Relaxed surfaces of ZrTi15O32 (I-4m2)

Miller indices refer to the conventional cell with roughly a = 7.6 Å, c = 19.3 Å. A slab's termination, or an adsorbate's site, needn't be the most stable one. Unless it was free, the lattice is the bulk crystal's, which may come from another functional.

A (101) slab with NH3 added as an adsorbate (H3NO64Ti30Zr2), relaxed in r2SCAN with the first 28 atoms held:
100
Lattice="7.5829 0 0 -3.7915 10.3863 0 0 0 27.9991" pbc="T T F"
O 3.793 7.236 6.244
O 1.887 2.056 6.329
O 5.696 2.055 6.33
O 0.001 7.257 6.335
O 3.791 4.216 6.918
O -1.895 9.424 6.92
O 1.894 9.425 6.919
O 0 4.227 6.954
Ti 3.793 8.862 7.021
Ti 1.891 3.683 7.115
Ti 5.695 3.685 7.116
Ti 0.001 8.889 7.124
O 0.002 0.463 7.711
O 3.793 0.47 7.722
O -1.893 5.672 7.689
O 1.895 5.674 7.689
Ti 3.788 6.035 7.721
Ti 1.879 0.861 7.779
Ti 5.687 0.861 7.777
Ti -0.003 6.068 7.778
O 3.79 7.943 8.543
O 1.894 2.795 8.654
O 5.685 2.796 8.654
O -0.001 7.986 8.662
O 1.89 0.584 9.812
O 5.693 0.584 9.812
O 3.791 5.646 9.774
O 0 5.783 9.828
Ti 5.696 2.336 10.609
Ti 1.887 2.37 10.62
Ti 0.002 7.589 10.633
Zr 3.789 7.574 10.596
O 3.79 2.745 10.7
O -0.004 2.78 10.695
O -1.828 8.052 10.731
O 1.825 8.054 10.729
O 1.884 4.244 11.254
O 5.696 4.251 11.27
Ti 3.794 4.591 11.34
Ti -0.011 4.651 11.35
O -0.002 9.532 11.322
O 3.794 9.561 11.316
Ti -1.885 9.934 11.398
Ti 1.871 9.917 11.457
O 1.89 1.326 12.194
O 5.682 1.328 12.19
O 3.778 6.381 12.223
O 0.009 6.497 12.186
O 3.769 4.223 13.296
O 0.016 4.305 13.315
O -1.903 9.495 13.351
O 1.906 9.5 13.365
Ti 3.791 6.103 14.126
Ti 0.016 6.157 14.102
Ti 1.9 0.909 14.186
Ti 5.685 0.853 14.178
O 3.786 1.288 14.226
O -1.894 6.52 14.229
O -0.003 1.306 14.255
O 1.896 6.496 14.289
O 5.691 2.804 14.741
O 1.885 2.786 14.801
Ti -0.026 3.194 14.81
Ti 3.799 3.18 14.803
O 0.002 7.991 14.806
O 3.793 7.977 14.787
Ti -1.906 8.408 14.869
Ti 1.901 8.374 15.055
O 3.827 4.955 15.648
O -0.03 5.016 15.691
O -1.879 10.194 15.722
O 1.879 10.225 15.733
O 3.823 2.679 16.784
O -0.07 2.817 16.801
O -1.922 7.976 16.828
O 1.929 8.019 16.89
Ti 0.029 4.784 17.581
Zr 3.789 4.63 17.744
O 1.832 5.175 17.716
O 3.798 10.271 17.725
O -1.819 5.093 17.832
Ti 1.9 9.738 17.776
Ti -1.866 9.84 17.754
O 0.012 10.185 17.812
Ti -0.03 1.746 18.214
Ti 3.813 1.756 18.306
Ti -1.894 7.083 18.369
O 1.881 1.283 18.479
O 5.728 1.327 18.53
O -0.022 6.561 18.543
O 3.831 6.563 18.654
Ti 1.896 6.955 18.829
O 3.723 3.277 19.25
O 0.168 3.472 19.194
O -1.89 8.697 19.201
O 1.915 8.748 19.273
H 0.888 3.733 19.787
N 1.839 6.101 20.542
H 2.665 5.924 21.097
H 1.02 6.133 21.134

A (101) slab with NH3 added as an adsorbate (H3NO64Ti30Zr2), relaxed in r2SCAN with the first 28 atoms held:
100
Lattice="7.5829 0 0 -3.7915 10.3863 0 0 0 27.9991" pbc="T T F"
O 3.79 3.5 6.244
O -0.002 3.653 6.322
O -1.895 8.92 6.306
O 1.89 8.919 6.306
O 0 6.751 6.862
O 3.792 6.778 6.866
O 1.88 1.476 6.963
O 5.702 1.477 6.963
Ti -0.003 2.027 7.126
Ti 3.789 1.951 7.12
Ti -1.879 7.293 7.066
Ti 1.876 7.293 7.066
O 3.792 0.016 7.733
Ti 0 4.869 7.75
O -1.827 5.329 7.689
O 1.825 5.328 7.689
O -0.001 0.054 7.751
Zr 3.791 4.836 7.774
Ti -1.911 10.059 7.794
Ti 1.901 10.059 7.795
O 0 2.955 8.65
O -1.899 8.139 8.643
O 1.898 8.14 8.643
O 3.793 2.852 8.677
O 0 5.151 9.811
O -1.903 10.349 9.808
O 1.903 10.349 9.808
O 3.791 5.096 9.907
Ti -0.003 3.354 10.623
Ti -1.9 8.543 10.615
Ti 1.895 8.553 10.612
O 1.888 2.924 10.711
O 5.7 2.925 10.71
Ti 3.792 3.308 10.688
O 0.004 8.136 10.707
O 3.792 8.114 10.719
Ti 1.892 1.045 11.337
O 3.793 1.426 11.284
O 0 1.453 11.268
Ti 0.007 6.248 11.336
O -1.895 6.657 11.257
O 1.896 6.655 11.264
Ti 5.702 1.048 11.357
Ti 3.794 6.237 11.389
O 3.801 4.331 12.224
O -0.001 4.43 12.177
O -1.903 9.625 12.161
O 1.912 9.632 12.162
O 1.897 1.458 13.31
O 5.686 1.467 13.332
O 3.799 6.496 13.287
O -0.01 6.617 13.307
Ti -0.005 4.808 14.138
Ti -1.877 10.072 14.127
Ti 1.876 10.095 14.126
O 1.885 4.394 14.244
Ti 3.795 4.732 14.185
O 0.003 9.692 14.199
O 3.796 9.723 14.216
O 5.703 4.405 14.276
O -1.826 8.192 14.747
O 1.83 8.187 14.718
O -0.001 2.919 14.797
O 3.795 2.887 14.8
Ti 0.009 7.72 14.809
Ti 1.885 2.506 14.852
Ti 5.704 2.513 14.932
Zr 3.79 7.712 14.874
O 1.898 0.741 15.717
O 5.692 0.734 15.73
O 0.018 5.951 15.686
O 3.782 5.805 15.766
O 1.906 2.956 16.789
O 0.023 8.168 16.78
O 5.683 2.95 16.863
O 3.771 8.13 16.9
Ti 0 6.293 17.705
O 0.001 0.681 17.821
O 3.795 0.691 17.812
Ti 1.89 1.091 17.76
Ti 5.69 1.121 17.777
O -1.89 5.885 17.769
O 1.899 5.913 17.811
Ti 3.799 6.261 17.801
Ti 1.897 3.908 18.273
Ti 0.01 9.097 18.289
Ti 5.702 3.929 18.438
Ti 3.786 9.088 18.394
O 0.024 4.434 18.458
O 3.776 4.431 18.53
O -1.895 9.626 18.526
O 1.896 9.61 18.552
O -0.043 7.475 19.145
O 1.887 2.31 19.16
O 5.704 2.266 19.216
O 3.838 7.465 19.243
N 5.769 4.834 20.528
H -1.523 5.807 20.479
H 4.865 4.802 20.985
H -1.149 4.332 21.105

A (101) slab with NH3 added as an adsorbate (H3NO64Ti30Zr2), relaxed in r2SCAN with the first 28 atoms held:
100
Lattice="7.5829 0 0 -3.7915 10.3863 0 0 0 27.9991" pbc="T T F"
O 3.79 3.5 6.244
O -0.002 3.653 6.322
O -1.895 8.92 6.306
O 1.89 8.919 6.306
O 0 6.751 6.862
O 3.792 6.778 6.866
O 1.88 1.476 6.963
O 5.702 1.477 6.963
Ti -0.003 2.027 7.126
Ti 3.789 1.951 7.12
Ti -1.879 7.293 7.066
Ti 1.876 7.293 7.066
O 3.792 0.016 7.733
Ti 0 4.869 7.75
O -1.827 5.329 7.689
O 1.825 5.328 7.689
O -0.001 0.054 7.751
Zr 3.791 4.836 7.774
Ti -1.911 10.059 7.794
Ti 1.901 10.059 7.795
O 0 2.955 8.65
O -1.899 8.139 8.643
O 1.898 8.14 8.643
O 3.793 2.852 8.677
O 0 5.151 9.811
O -1.903 10.349 9.808
O 1.903 10.349 9.808
O 3.791 5.096 9.907
Ti -0.001 3.367 10.622
Ti -1.898 8.538 10.613
Ti 1.893 8.539 10.613
O 1.887 2.929 10.711
O 5.701 2.93 10.711
Ti 3.791 3.313 10.691
O 0.002 8.131 10.707
O 3.794 8.108 10.719
Ti 1.89 1.053 11.33
Ti 5.705 1.052 11.331
O 3.793 1.429 11.271
O 0.001 1.454 11.258
O -1.894 6.654 11.274
O 1.895 6.654 11.274
Ti 0.005 6.242 11.363
Ti 3.797 6.229 11.399
O 3.797 4.338 12.223
O 0.005 4.44 12.178
O -1.897 9.622 12.161
O 1.906 9.623 12.161
O 1.9 1.456 13.295
O 5.682 1.456 13.295
O 3.79 6.499 13.301
O -0.001 6.628 13.351
Ti -1.876 10.06 14.105
Ti 1.867 10.061 14.108
Ti 3.794 4.741 14.207
Ti 0.001 4.845 14.161
O 0.002 9.69 14.215
O 3.796 9.703 14.204
O 1.885 4.411 14.254
O 5.706 4.411 14.254
Ti 1.882 2.513 14.83
Ti 5.715 2.51 14.833
O 0.002 2.914 14.754
O 3.794 2.885 14.776
O -1.823 8.195 14.782
O 1.826 8.194 14.778
Ti 0.003 7.718 14.917
Zr 3.794 7.705 14.893
O 1.89 0.756 15.692
O 5.704 0.755 15.692
O 0.006 5.932 15.729
O 3.797 5.79 15.786
O 1.883 2.977 16.783
O 5.698 2.976 16.783
O 0.004 8.143 16.871
O 3.783 8.102 16.916
O 3.796 0.677 17.734
Ti 1.891 1.086 17.697
Ti 5.685 1.092 17.71
O 0.003 0.698 17.77
Ti 0.004 6.332 17.794
O -1.888 5.898 17.862
O 1.898 5.895 17.865
Ti 3.794 6.266 17.867
Ti 1.887 3.891 18.294
Ti 5.707 3.896 18.291
Ti 0.004 9.138 18.446
Ti 3.793 9.102 18.378
O 0.004 4.406 18.505
O 3.796 4.417 18.543
O -1.918 9.637 18.5
O 1.921 9.643 18.521
O 1.937 2.266 19.145
O 5.669 2.276 19.144
O 0.005 7.472 19.23
O 3.8 7.502 19.267
H 3.343 0.647 20.442
N -0.048 10.099 20.517
H 0.881 10.197 20.908
H -0.608 9.559 21.167

A (101) slab with NH3 added as an adsorbate (H3NO64Ti30Zr2), relaxed in r2SCAN with the first 28 atoms held:
100
Lattice="7.5829 0 0 -3.7915 10.3863 0 0 0 27.9991" pbc="T T F"
O 3.79 3.5 6.244
O -0.002 3.653 6.322
O -1.895 8.92 6.306
O 1.89 8.919 6.306
O 0 6.751 6.862
O 3.792 6.778 6.866
O 1.88 1.476 6.963
O 5.702 1.477 6.963
Ti -0.003 2.027 7.126
Ti 3.789 1.951 7.12
Ti -1.879 7.293 7.066
Ti 1.876 7.293 7.066
O 3.792 0.016 7.733
Ti 0 4.869 7.75
O -1.827 5.329 7.689
O 1.825 5.328 7.689
O -0.001 0.054 7.751
Zr 3.791 4.836 7.774
Ti -1.911 10.059 7.794
Ti 1.901 10.059 7.795
O 0 2.955 8.65
O -1.899 8.139 8.643
O 1.898 8.14 8.643
O 3.793 2.852 8.677
O 0 5.151 9.811
O -1.903 10.349 9.808
O 1.903 10.349 9.808
O 3.791 5.096 9.907
Ti -0.001 3.357 10.626
Ti -1.904 8.535 10.612
Ti 1.899 8.535 10.613
O 1.89 2.929 10.711
O 5.698 2.93 10.711
Ti 3.791 3.322 10.688
O 0.002 8.127 10.706
O 3.793 8.107 10.718
Ti 1.894 1.052 11.328
Ti 5.7 1.052 11.329
O 3.792 1.429 11.276
O 0.001 1.455 11.252
Ti 0.005 6.239 11.344
O -1.897 6.652 11.276
O 1.898 6.652 11.276
Ti 3.797 6.225 11.423
O 0.005 4.431 12.177
O 3.796 4.351 12.223
O -1.906 9.621 12.159
O 1.914 9.622 12.159
O 1.889 1.451 13.294
O 5.693 1.45 13.294
O 3.792 6.516 13.331
O -0.002 6.615 13.325
Ti -1.885 10.052 14.101
Ti 1.878 10.053 14.104
Ti -0.001 4.814 14.161
Ti 3.792 4.764 14.216
O 0.002 9.669 14.187
O 3.795 9.703 14.229
O 1.886 4.406 14.253
O 5.703 4.405 14.253
Ti 1.894 2.507 14.828
Ti 5.7 2.505 14.831
O 0.002 2.914 14.772
O 3.794 2.88 14.756
Ti 0.003 7.709 14.83
O -1.829 8.188 14.771
O 1.832 8.185 14.763
Zr 3.794 7.707 14.978
O 1.908 0.749 15.69
O 5.684 0.748 15.691
O 0.003 5.932 15.713
O 3.795 5.777 15.801
O 1.922 2.971 16.782
O 5.665 2.971 16.782
O 0.009 8.145 16.791
O 3.785 8.1 16.999
O 0.004 0.662 17.737
Ti 1.889 1.083 17.693
Ti 5.695 1.09 17.708
O 3.797 0.706 17.757
Ti 0.002 6.296 17.77
O -1.896 5.899 17.871
O 1.898 5.896 17.873
Ti 3.792 6.306 17.914
Ti 1.9 3.889 18.291
Ti 5.685 3.895 18.288
Ti 0.004 9.11 18.273
O 0 4.418 18.473
Ti 3.792 9.141 18.541
O -1.872 9.638 18.503
O 1.879 9.643 18.523
O 3.791 4.402 18.568
O 1.842 2.265 19.144
O 5.736 2.275 19.144
O 0.002 7.515 19.165
O 3.798 7.474 19.34
H 0.554 0.677 20.451
N 3.852 10.179 20.554
H 6.714 0.005 20.899
H -3.249 9.621 21.249

A (101) slab with NH3 added as an adsorbate (H3NO64Ti30Zr2), relaxed in r2SCAN with the first 28 atoms held:
100
Lattice="7.5829 0 0 -3.7915 10.3863 0 0 0 27.9991" pbc="T T F"
O 3.793 7.236 6.244
O 1.887 2.056 6.329
O 5.696 2.055 6.33
O 0.001 7.257 6.335
O 3.791 4.216 6.918
O -1.895 9.424 6.92
O 1.894 9.425 6.919
O 0 4.227 6.954
Ti 3.793 8.862 7.021
Ti 1.891 3.683 7.115
Ti 5.695 3.685 7.116
Ti 0.001 8.889 7.124
O 0.002 0.463 7.711
O 3.793 0.47 7.722
O -1.893 5.672 7.689
O 1.895 5.674 7.689
Ti 3.788 6.035 7.721
Ti 1.879 0.861 7.779
Ti 5.687 0.861 7.777
Ti -0.003 6.068 7.778
O 3.79 7.943 8.543
O 1.894 2.795 8.654
O 5.685 2.796 8.654
O -0.001 7.986 8.662
O 1.89 0.584 9.812
O 5.693 0.584 9.812
O 3.791 5.646 9.774
O 0 5.783 9.828
Ti 1.884 2.372 10.619
Ti 5.704 2.371 10.62
Ti -0.001 7.564 10.648
Zr 3.789 7.57 10.598
O -0.002 2.782 10.699
O 3.789 2.751 10.704
O -1.829 8.049 10.73
O 1.823 8.048 10.731
O 1.884 4.248 11.275
O 5.698 4.248 11.277
Ti 3.787 4.6 11.349
O -0.002 9.536 11.314
O 3.79 9.562 11.295
Ti -0.004 4.671 11.387
Ti -1.882 9.925 11.386
Ti 1.865 9.926 11.387
O 1.887 1.327 12.192
O 5.687 1.327 12.191
O 3.785 6.377 12.225
O -0.005 6.481 12.186
O 3.792 4.219 13.313
O -1.913 9.494 13.327
O 1.914 9.495 13.328
O 0.003 4.292 13.351
Ti 3.791 6.085 14.143
Ti 1.886 0.914 14.163
Ti 5.7 0.912 14.167
O 3.788 1.297 14.223
Ti 0.001 6.075 14.179
O -0.002 1.302 14.271
O -1.9 6.489 14.253
O 1.892 6.49 14.254
O -0.002 7.996 14.743
O 1.885 2.785 14.8
O 5.696 2.787 14.795
Ti 3.787 3.177 14.825
O 3.789 7.973 14.758
Ti -1.898 8.397 14.838
Ti 1.883 8.399 14.841
Ti -0.005 3.213 14.93
O -0.007 5.01 15.731
O 3.785 4.958 15.678
O -1.885 10.177 15.689
O 1.875 10.179 15.691
O 3.802 2.683 16.782
O -1.881 7.957 16.798
O 1.881 7.958 16.799
O -0.002 2.805 16.864
Ti -1.907 9.835 17.692
Ti 1.912 9.83 17.705
O 3.788 10.232 17.687
Ti -0.005 4.604 17.814
Zr 3.788 4.605 17.789
O -0.002 10.156 17.758
O -1.828 5.102 17.877
O 1.818 5.099 17.876
Ti 3.79 1.722 18.28
Ti -1.876 7.083 18.347
Ti 1.865 7.079 18.346
O 1.896 1.263 18.447
Ti -0.005 1.773 18.426
O 5.685 1.259 18.468
O -0.004 6.586 18.596
O 3.788 6.584 18.576
O -0.007 3.429 19.227
O -1.954 8.707 19.175
O 1.934 8.699 19.176
O 3.781 3.221 19.263
H -3.348 10.265 20.418
N 0.055 0.818 20.483
H 6.715 0.74 20.894
H 0.638 1.364 21.107
